Relaxed crystal structures

TaSe2 (P63mc), relaxed in optB86b-vdW:
{"group": "P6_3mc", "cell": {"a": 3.446, "c": 25.566}, "sites": [["Ta", "2b", "1/3", "2/3", 0], ["Ta", "2b", "1/3", "2/3", 0.2482], ["Se", "2a", 0, 0, 0.0656], ["Se", "2a", 0, 0, 0.4341], ["Se", "2b", "1/3", "2/3", 0.6825], ["Se", "2b", "1/3", "2/3", 0.814]]}

TaSe2 (P63/mmc), relaxed in optB86b-vdW:
{"group": "P6_3/mmc", "cell": {"a": 3.446, "c": 12.723}, "sites": [["Ta", "2b", 0, 0, 0.25], ["Se", "4f", "1/3", "2/3", 0.1179]]}

TaS2 (C2/m), relaxed in optB86b-vdW:
{"group": "C2/m", "cell": {"a": 13.169, "b": 3.353, "c": 11.595, "beta": 115.77}, "sites": [["Ta", "2a", 0, 0, 0], ["Ta", "2c", 0, 0, 0.5], ["Ta", "4i", 0.4977, 0, 0.2633], ["S", "4i", 0.1236, 0, 0.2307], ["S", "4i", 0.1363, 0, 0.7318], ["S", "4i", 0.3667, 0, 0.5149], ["S", "4i", 0.3729, 0, 0.0225]]}

TaNbS4 (P2/m), relaxed in optB86b-vdW:
{"group": "P2/m", "cell": {"a": 5.805, "b": 3.347, "c": 5.918, "beta": 89.9}, "sites": [["Ta", "1a", 0, 0, 0], ["Nb", "1e", 0.5, 0.5, 0], ["S", "2m", 0.331, 0, 0.2619], ["S", "2n", 0.8344, 0.5, 0.2611]]}

TaS2 (R3m), relaxed in optB86b-vdW:
{"group": "R3m", "cell": {"a": 3.334, "c": 35.75}, "sites": [["Ta", "3a", 0, 0, 0], ["Ta", "3a", 0, 0, 0.1659], ["S", "3a", 0, 0, 0.7099], ["S", "3a", 0, 0, 0.2901], ["S", "3a", 0, 0, 0.4557], ["S", "3a", 0, 0, 0.5429]]}

TaS2 (R3m), relaxed in optB86b-vdW:
{"group": "R3m", "cell": {"a": 3.339, "c": 53.514}, "sites": [["Ta", "3a", 0, 0, 0], ["Ta", "3a", 0, 0, 0.1112], ["Ta", "3a", 0, 0, 0.2217], ["S", "3a", 0, 0, 0.3045], ["S", "3a", 0, 0, 0.6956], ["S", "3a", 0, 0, 0.4156], ["S", "3a", 0, 0, 0.8067], ["S", "3a", 0, 0, 0.526], ["S", "3a", 0, 0, 0.5842]]}

TaO2 (P42/mnm), relaxed in optB86b-vdW:
{"group": "P4_2/mnm", "cell": {"a": 4.966, "c": 2.873}, "sites": [["Ta", "2a", 0, 0, 0], ["O", "4f", 0.2869, 0.2869, 0]]}
